Relaxed surfaces of MoN (P-6m2)

Miller indices refer to the conventional cell with roughly a = 2.9 Å, c = 2.9 Å. A slab's termination, or an adsorbate's site, needn't be the most stable one. Unless it was free, the lattice is the bulk crystal's, which may come from another functional.

A (10-10) slab with CO added as an adsorbate (1 C, 12 Mo, 12 N and 1 O atoms), relaxed in r2SCAN with the first 12 atoms held:
26
Lattice="0 5.7242 0 -5.6803 -2.8621 0 0 0 20.3635" pbc="T T F"
N -4.26 -1.431 6.14
N -4.26 1.431 6.14
N -1.42 1.431 6.14
N -1.42 4.293 6.14
Mo -2.84 0 6.832
Mo 0 0 6.832
Mo -2.84 2.862 6.832
Mo 0 2.862 6.832
N -4.26 0 8.519
N -1.42 0 8.519
N -4.26 2.862 8.519
N -1.42 2.862 8.519
Mo -2.84 -1.431 9.344
Mo -2.841 1.432 9.344
Mo 0 1.439 9.31
Mo 0 4.285 9.309
N -4.269 -1.418 11.051
N -4.271 1.418 11.054
N -1.411 1.444 11.051
N -1.409 4.28 11.054
Mo -2.838 0 11.638
Mo -2.842 2.862 11.638
Mo 0 0.001 11.749
Mo 0 2.862 11.688
C -5.672 -2.829 13.737
O -5.665 -2.807 14.891

A (10-10) slab with CO added as an adsorbate (1 C, 12 Mo, 12 N and 1 O atoms), relaxed in r2SCAN with the first 12 atoms held:
26
Lattice="0 5.7242 0 -5.6803 -2.8621 0 0 0 20.3635" pbc="T T F"
N -4.26 -1.431 6.14
N -4.26 1.431 6.14
N -1.42 1.431 6.14
N -1.42 4.293 6.14
Mo -2.84 0 6.832
Mo 0 0 6.832
Mo -2.84 2.862 6.832
Mo 0 2.862 6.832
N -4.26 0 8.519
N -1.42 0 8.519
N -4.26 2.862 8.519
N -1.42 2.862 8.519
Mo -5.679 -1.437 9.323
Mo -2.84 -1.425 9.322
Mo -2.841 1.425 9.323
Mo 0 4.299 9.322
N -1.42 1.412 10.978
N -1.42 4.317 10.98
N -4.26 -1.429 11.11
N -4.261 1.433 11.11
Mo -2.859 0.003 11.745
Mo -5.662 2.865 11.745
Mo -2.813 2.864 11.653
Mo -0.027 2.864 11.653
C -1.42 0.022 13.395
O -1.42 0.019 14.563

A (10-10) slab (12 Mo and 12 N atoms), relaxed in HSE06+D4 with the first 12 atoms held:
24
Lattice="0 5.7242 0 -5.6803 -2.8621 0 0 0 20.3635" pbc="T T F"
N -4.26 -1.431 6.14
N -4.26 1.431 6.14
N -1.42 1.431 6.14
N -1.42 4.293 6.14
Mo -2.84 0 6.832
Mo 0 0 6.832
Mo -2.84 2.862 6.832
Mo 0 2.862 6.832
N -4.26 0 8.519
N -1.42 0 8.519
N -4.26 2.862 8.519
N -1.42 2.862 8.519
Mo -2.84 -1.431 9.312
Mo -2.84 1.431 9.312
Mo 0 1.431 9.312
Mo 0 4.293 9.312
N -4.26 -1.431 11.038
N -4.26 1.431 11.038
N -1.42 1.431 11.038
N -1.42 4.293 11.038
Mo -2.84 0 11.557
Mo 0 0 11.557
Mo -2.84 2.862 11.557
Mo 0 2.862 11.557

A (10-10) slab with CO added as an adsorbate (1 C, 12 Mo, 12 N and 1 O atoms), relaxed in HSE06+D4 with the first 12 atoms held:
26
Lattice="0 5.7242 0 -5.6803 -2.8621 0 0 0 20.3635" pbc="T T F"
N -4.26 -1.431 6.14
N -4.26 1.431 6.14
N -1.42 1.431 6.14
N -1.42 4.293 6.14
Mo -2.84 0 6.832
Mo 0 0 6.832
Mo -2.84 2.862 6.832
Mo 0 2.862 6.832
N -4.26 0 8.519
N -1.42 0 8.519
N -4.26 2.862 8.519
N -1.42 2.862 8.519
Mo -2.84 -1.431 9.32
Mo -2.84 1.431 9.32
Mo 0 1.443 9.29
Mo 0 4.281 9.289
N -4.264 -1.432 10.989
N -4.265 1.432 10.991
N -1.417 1.431 10.99
N -1.415 4.294 10.991
Mo -2.855 0 11.54
Mo -2.826 2.862 11.54
Mo 0 0.001 11.639
Mo 0 2.862 11.565
C -5.677 -2.848 13.626
O -5.675 -2.838 14.773
